Relaxed structures: MgMoO4

The amount of Zr in MgMoO4 was varied, by putting it in place of one Mo atom in cells of 48 and 24 atoms. In each cell the atoms and the lattice relaxed.

Zr substituting for Mo in MgMoO4 (P2/c), 12.5% Zr, spin-polarized, relaxed in HSE06:
{"group": "C2", "cell": {"a": 13.573, "b": 11.44, "c": 9.406, "beta": 133.44}, "sites": [["Mg", "4c", 0.0042, 0.4607, 0.2595], ["Mg", "4c", 0.006, 0.9625, 0.7544], ["Mg", "4c", 0.2464, 0.2857, 0.9999], ["Mg", "4c", 0.2485, 0.2852, 0.4967], ["Mo", "2a", 0, 0.2179, 0], ["Mo", "2b", 0, 0.2202, 0.5], ["Mo", "2b", 0, 0.7173, 0.5], ["Mo", "4c", 0.2393, 0.5362, 0.238], ["Mo", "4c", 0.2492, 0.0305, 0.2483], ["O", "4c", 0.0743, 0.3129, 0.9483], ["O", "4c", 0.0753, 0.8099, 0.448], ["O", "4c", 0.0753, 0.3129, 0.4462], ["O", "4c", 0.0788, 0.0671, 0.4814], ["O", "4c", 0.0829, 0.8227, 0.9375], ["O", "4c", 0.0931, 0.5663, 0.981], ["O", "4c", 0.0979, 0.0726, 0.9901], ["O", "4c", 0.0981, 0.5702, 0.492], ["O", "4c", 0.1513, 0.1773, 0.2593], ["O", "4c", 0.153, 0.1814, 0.7592], ["O", "4c", 0.1539, 0.6785, 0.7601], ["O", "4c", 0.1724, 0.9364, 0.2974], ["O", "4c", 0.1737, 0.4386, 0.8017], ["O", "4c", 0.1742, 0.6741, 0.2824], ["O", "4c", 0.1754, 0.9435, 0.7963], ["O", "4c", 0.1781, 0.4378, 0.307], ["Zr", "2a", 0, 0.7185, 0]]}

Zr substituting for Mo in MgMoO4 (P2/c), 12.5% Zr, spin-polarized, relaxed in PBEsol:
{"group": "C2", "cell": {"a": 13.617, "b": 11.414, "c": 9.424, "beta": 133.68}, "sites": [["Mg", "4c", 0.0025, 0.4605, 0.2557], ["Mg", "4c", 0.0045, 0.9617, 0.7531], ["Mg", "4c", 0.2479, 0.287, 0.4958], ["Mg", "4c", 0.2488, 0.2871, 0.0015], ["Mo", "2a", 0, 0.2181, 0], ["Mo", "2b", 0, 0.2186, 0.5], ["Mo", "2b", 0, 0.7168, 0.5], ["Mo", "4c", 0.2408, 0.5352, 0.2417], ["Mo", "4c", 0.249, 0.0301, 0.2481], ["O", "4c", 0.0748, 0.3134, 0.4454], ["O", "4c", 0.0751, 0.3138, 0.9478], ["O", "4c", 0.0758, 0.8109, 0.4477], ["O", "4c", 0.0827, 0.8236, 0.9375], ["O", "4c", 0.0853, 0.0698, 0.4824], ["O", "4c", 0.0934, 0.5679, 0.9819], ["O", "4c", 0.0959, 0.0734, 0.9876], ["O", "4c", 0.0962, 0.5702, 0.4896], ["O", "4c", 0.1533, 0.1765, 0.2613], ["O", "4c", 0.1543, 0.1795, 0.7618], ["O", "4c", 0.1558, 0.6776, 0.7618], ["O", "4c", 0.1733, 0.9348, 0.2998], ["O", "4c", 0.1734, 0.9412, 0.7934], ["O", "4c", 0.1738, 0.4376, 0.8036], ["O", "4c", 0.174, 0.675, 0.2843], ["O", "4c", 0.1757, 0.4355, 0.3063], ["Zr", "2a", 0, 0.7219, 0]]}

Zr substituting for Mo in MgMoO4 (P2/c), 12.5% Zr, spin-polarized, relaxed in r2SCAN:
{"group": "C2", "cell": {"a": 13.627, "b": 11.434, "c": 9.407, "beta": 133.57}, "sites": [["Mg", "4c", 0.0035, 0.4597, 0.2576], ["Mg", "4c", 0.0057, 0.9614, 0.7537], ["Mg", "4c", 0.2472, 0.2873, 0.0007], ["Mg", "4c", 0.2483, 0.2869, 0.4965], ["Mo", "2a", 0, 0.2185, 0], ["Mo", "2b", 0, 0.2204, 0.5], ["Mo", "2b", 0, 0.7178, 0.5], ["Mo", "4c", 0.2391, 0.5356, 0.2388], ["Mo", "4c", 0.249, 0.0292, 0.2482], ["O", "4c", 0.0752, 0.3141, 0.9484], ["O", "4c", 0.0758, 0.8111, 0.4474], ["O", "4c", 0.0761, 0.3139, 0.4466], ["O", "4c", 0.0818, 0.068, 0.4809], ["O", "4c", 0.0844, 0.8235, 0.9387], ["O", "4c", 0.0925, 0.5671, 0.9796], ["O", "4c", 0.097, 0.0725, 0.9883], ["O", "4c", 0.0973, 0.5697, 0.4903], ["O", "4c", 0.1522, 0.1769, 0.2612], ["O", "4c", 0.1535, 0.1811, 0.7612], ["O", "4c", 0.155, 0.6785, 0.7615], ["O", "4c", 0.1715, 0.9344, 0.2972], ["O", "4c", 0.1729, 0.4375, 0.8022], ["O", "4c", 0.1743, 0.6746, 0.2839], ["O", "4c", 0.1743, 0.942, 0.7947], ["O", "4c", 0.1761, 0.436, 0.3061], ["Zr", "2a", 0, 0.7213, 0]]}

Zr substituting for Mo in MgMoO4 (P2/c), 12.5% Zr, spin-polarized, relaxed in r2SCAN+D3(BJ)-ATM:
{"group": "C2", "cell": {"a": 13.602, "b": 11.401, "c": 9.385, "beta": 133.58}, "sites": [["Mg", "4c", 0.0036, 0.4595, 0.2576], ["Mg", "4c", 0.0055, 0.9614, 0.7534], ["Mg", "4c", 0.2471, 0.2876, 0.0009], ["Mg", "4c", 0.2484, 0.2871, 0.4965], ["Mo", "2a", 0, 0.2186, 0], ["Mo", "2b", 0, 0.2204, 0.5], ["Mo", "2b", 0, 0.7178, 0.5], ["Mo", "4c", 0.239, 0.5356, 0.2387], ["Mo", "4c", 0.2489, 0.0291, 0.2481], ["O", "4c", 0.0752, 0.3145, 0.9483], ["O", "4c", 0.0758, 0.8114, 0.4472], ["O", "4c", 0.0763, 0.3142, 0.4468], ["O", "4c", 0.0818, 0.0682, 0.4808], ["O", "4c", 0.0847, 0.8238, 0.9392], ["O", "4c", 0.0923, 0.5673, 0.979], ["O", "4c", 0.0968, 0.0726, 0.9878], ["O", "4c", 0.0971, 0.5698, 0.4899], ["O", "4c", 0.1524, 0.1767, 0.2617], ["O", "4c", 0.1537, 0.1809, 0.7618], ["O", "4c", 0.1553, 0.6784, 0.7619], ["O", "4c", 0.1712, 0.934, 0.2971], ["O", "4c", 0.1727, 0.4371, 0.8021], ["O", "4c", 0.1741, 0.9415, 0.7946], ["O", "4c", 0.1743, 0.6745, 0.2843], ["O", "4c", 0.176, 0.4356, 0.306], ["Zr", "2a", 0, 0.7216, 0]]}

Zr substituting for Mo in MgMoO4 (P2/c), 25% Zr, spin-polarized, relaxed in HSE06 (doubtful: the cells may be in different spin or electronic states, so their differences needn't come from the stated change):
24
Lattice="-4.7371 0 -5.0526 4.6788 0 -4.9877 -4.7079 -5.7356 -0.0324" pbc="T T T"
Mo -2.316 -3.904 -8.86
Mg -0.051 -0.993 -8.785
O -5.974 -5.001 -8.072
O -1.371 -2.285 -8.02
O -3.446 -3.52 -7.322
O 1.087 -0.719 -6.981
Mg -4.755 -4.703 -6.386
Zr -2.39 -2.081 -6.291
O 3.548 -0.719 -5.537
O -0.998 -0.61 -5.512
O -6.081 -3.497 -5.426
O -1.335 -3.52 -5.26
O 1.329 -2.225 -4.754
O -8.223 -5.001 -4.576
O -3.41 -2.285 -4.563
O -3.566 -5.008 -4.504
Mg -0.022 -1.038 -3.765
Mo -2.465 -3.904 -3.723
O -5.894 -5.008 -3.091
O -1.373 -2.225 -2.776
O -3.379 -3.497 -2.169
O 0.954 -0.61 -2.018
Mo -2.361 -1.771 -1.271
Mg -4.704 -4.703 -1.209

Zr substituting for Mo in MgMoO4 (P2/c), 25% Zr, spin-polarized, relaxed in PBEsol:
24
Lattice="-4.7208 0 -4.976 4.7342 0 -4.9793 -4.7275 -5.7207 0.0016" pbc="T T T"
Mo -2.386 -3.912 -8.691
Mg 0.012 -0.983 -8.711
O -5.872 -5.016 -7.939
O -1.323 -2.282 -7.949
O -3.411 -3.525 -7.198
O 1.159 -0.726 -6.961
Mg -4.739 -4.753 -6.197
Zr -2.355 -1.807 -6.221
O 3.585 -0.726 -5.485
O -0.994 -0.619 -5.416
O -6.1 -3.482 -5.338
O -1.3 -3.525 -5.244
O 1.366 -2.239 -4.678
O -8.294 -5.016 -4.5
O -3.538 -4.982 -4.465
O -3.387 -2.282 -4.493
Mo -2.325 -3.912 -3.751
Mg 0.005 -0.982 -3.733
O -5.907 -4.982 -2.998
O -1.356 -2.239 -2.789
O -3.345 -3.482 -2.125
O 1.004 -0.619 -2.051
Mg -4.706 -4.753 -1.266
Mo -2.362 -1.808 -1.244

Zr substituting for Mo in MgMoO4 (P2/c), 25% Zr, spin-polarized, relaxed in r2SCAN (doubtful: the cells may be in different spin or electronic states, so their differences needn't come from the stated change):
24
Lattice="-4.7382 0 -5.062 4.6575 0 -4.976 -4.6979 -5.7371 -0.043" pbc="T T T"
Mo -2.346 -3.915 -8.848
Mg -0.071 -0.968 -8.783
O -5.964 -5.021 -8.073
O -1.376 -2.281 -8.025
O -3.46 -3.522 -7.318
O 1.052 -0.716 -6.98
Mg -4.757 -4.724 -6.372
Zr -2.399 -2.014 -6.295
O 3.545 -0.716 -5.524
O -1.013 -0.612 -5.5
O -6.076 -3.494 -5.443
O -1.339 -3.522 -5.272
O 1.309 -2.227 -4.731
O -8.231 -5.021 -4.603
O -3.422 -2.281 -4.565
O -3.576 -5.021 -4.533
Mg -0.03 -1.007 -3.764
Mo -2.453 -3.915 -3.743
O -5.88 -5.021 -3.082
O -1.37 -2.227 -2.797
O -3.38 -3.494 -2.172
O 0.952 -0.612 -2.029
Mo -2.359 -1.784 -1.276
Mg -4.699 -4.724 -1.243

Zr substituting for Mo in MgMoO4 (P2/c), 25% Zr, spin-polarized, relaxed in r2SCAN+D3(BJ)-ATM (doubtful: the cells may be in different spin or electronic states, so their differences needn't come from the stated change):
24
Lattice="-4.7245 0 -5.0533 4.6416 0 -4.9652 -4.6831 -5.7231 -0.044" pbc="T T T"
Mo -2.339 -3.906 -8.83
Mg -0.073 -0.961 -8.766
O -5.948 -5.015 -8.057
O -1.371 -2.278 -8.012
O -3.455 -3.512 -7.306
O 1.044 -0.712 -6.968
Mg -4.744 -4.714 -6.361
Zr -2.393 -2.007 -6.284
O 3.536 -0.712 -5.511
O -1.015 -0.606 -5.486
O -6.056 -3.485 -5.436
O -1.331 -3.512 -5.261
O 1.301 -2.223 -4.72
O -8.205 -5.015 -4.599
O -3.416 -2.278 -4.555
O -3.568 -5.012 -4.53
Mg -0.031 -1.003 -3.757
Mo -2.447 -3.906 -3.737
O -5.861 -5.012 -3.072
O -1.363 -2.223 -2.794
O -3.372 -3.485 -2.166
O 0.953 -0.606 -2.028
Mo -2.352 -1.779 -1.274
Mg -4.685 -4.714 -1.241
